Relaxed crystal structures

Li2MnSiO4 (Cc), relaxed in r2SCAN+U:
{"group": "Cc", "cell": {"a": 6.226, "b": 10.881, "c": 5.028, "beta": 90.23}, "sites": [["Li", "4a", 0, 0.8272, 0.99], ["Li", "4a", 0.7541, 0.0843, 0.9918], ["Mn", "4a", 0.2597, 0.0878, 0.989], ["Si", "4a", 0.0206, 0.3335, -0.0036], ["O", "4a", 0.0164, 0.3311, 0.3212], ["O", "4a", 1.0056, 0.1919, 0.8833], ["O", "4a", 0.2284, 0.4062, 0.8864], ["O", "4a", 0.793, 0.4039, 0.9001]]}

Li2MnSiO4 (Cmc21), relaxed in r2SCAN+U:
{"group": "Cmc2_1", "cell": {"a": 6.307, "b": 10.732, "c": 5.006}, "sites": [["Mn", "4a", 0, 0.8363, 0.99], ["Li", "8b", 0.2655, 0.0835, 0.9914], ["Si", "4a", 0, 0.3346, -0.0028], ["O", "4a", 0, 0.3366, 0.3231], ["O", "4a", 0, 0.1871, 0.9021], ["O", "8b", 0.2115, 0.4069, 0.8849]]}
